Relaxed structures: Fm-3m CaF2(111) on P3121 BiPO4(0001)

6 cells of CaF2(111) on 2 of BiPO4(0001), with [1-21] along [1-210]; the film is strained by +4.6% and +4.6% in the plane and −4.2% along its normal. The learned potential PET-MAD placed the film on the substrate, for up to three pairs of terminations. DFT then relaxed up to 6 Å on each side of the interface, with the rest of the substrate held and the rest of the film rigid, and the same atoms of each slab alone.

The strained slab of Fm-3m CaF2(111) alone (36 Ca and 72 F atoms), relaxed in r2SCAN+rVV10:
108
Lattice="3.4763 6.0212 0 -10.429 6.0212 0 0 0 30.24" pbc="T T F"
F -0.43 0.87 6.919
F -3.907 2.877 6.924
F -7.382 4.884 6.919
F -0.431 4.883 6.919
F -3.907 6.892 6.919
F -7.384 8.899 6.922
Ca -1.59 2.877 7.625
Ca -5.068 4.884 7.626
Ca 1.886 4.884 7.626
Ca -8.544 6.891 7.625
Ca -1.591 6.889 7.625
Ca -5.066 8.898 7.625
F 0.729 2.877 8.343
F -2.749 4.883 8.343
F -6.226 6.892 8.342
F 0.726 6.89 8.342
F -2.748 8.898 8.343
F -6.225 10.904 8.342
F -1.591 2.876 9.898
F -5.067 4.884 9.898
F 1.886 4.883 9.899
F -8.543 6.891 9.898
F -1.59 6.891 9.898
F -5.067 8.897 9.898
Ca 0.726 2.876 10.617
Ca -2.75 4.883 10.617
Ca -6.227 6.89 10.617
Ca 0.727 6.89 10.617
Ca -2.75 8.897 10.617
Ca -6.226 10.904 10.617
F -0.432 0.869 11.325
F -3.909 2.876 11.325
F -7.385 4.883 11.325
F -0.432 4.883 11.325
F -3.908 6.89 11.325
F -7.385 8.897 11.325
F 0.725 2.876 12.914
F -2.751 4.883 12.914
F -6.227 6.89 12.914
F 0.725 6.89 12.914
F -2.751 8.897 12.914
F -6.227 10.904 12.914
Ca -0.433 0.869 13.62
Ca -3.91 2.876 13.62
Ca -7.386 4.883 13.62
Ca -0.433 4.883 13.62
Ca -3.91 6.89 13.62
Ca -7.386 8.897 13.62
F -1.592 2.875 14.327
F -5.068 4.883 14.327
F 1.884 4.883 14.327
F -8.545 6.89 14.327
F -1.592 6.89 14.327
F -5.068 8.897 14.327
F -0.434 0.869 15.916
F -3.91 2.876 15.916
F -7.386 4.883 15.916
F -0.434 4.883 15.916
F -3.91 6.89 15.916
F -7.386 8.897 15.916
Ca -1.592 2.876 16.622
Ca -5.069 4.883 16.622
Ca 1.884 4.883 16.622
Ca -8.545 6.89 16.622
Ca -1.592 6.89 16.622
Ca -5.069 8.897 16.622
F 0.726 2.875 17.329
F -2.751 4.883 17.329
F -6.227 6.89 17.329
F 0.726 6.89 17.329
F -2.751 8.897 17.329
F -6.227 10.904 17.329
F -1.591 2.875 18.921
F -5.067 4.882 18.921
F 1.886 4.882 18.921
F -8.543 6.889 18.921
F -1.591 6.889 18.921
F -5.067 8.896 18.921
Ca 0.724 2.879 19.63
Ca -2.753 4.886 19.63
Ca -6.229 6.893 19.63
Ca 0.724 6.893 19.63
Ca -2.753 8.9 19.63
Ca -6.229 10.907 19.63
F -0.432 0.866 20.345
F -3.908 2.873 20.345
F -7.385 4.88 20.345
F -0.432 4.88 20.345
F -3.908 6.887 20.345
F -7.385 8.894 20.345
F 0.728 2.871 21.902
F -2.749 4.878 21.902
F -6.225 6.885 21.902
F 0.728 6.885 21.902
F -2.749 8.892 21.902
F -6.225 10.899 21.902
Ca -0.43 0.867 22.625
Ca -3.906 2.874 22.625
Ca -7.382 4.881 22.625
Ca -0.43 4.881 22.625
Ca -3.906 6.888 22.625
Ca -7.382 8.895 22.625
F -1.591 2.868 23.35
F -5.067 4.875 23.35
F 1.885 4.875 23.35
F -8.544 6.882 23.35
F -1.591 6.882 23.35
F -5.067 8.889 23.35
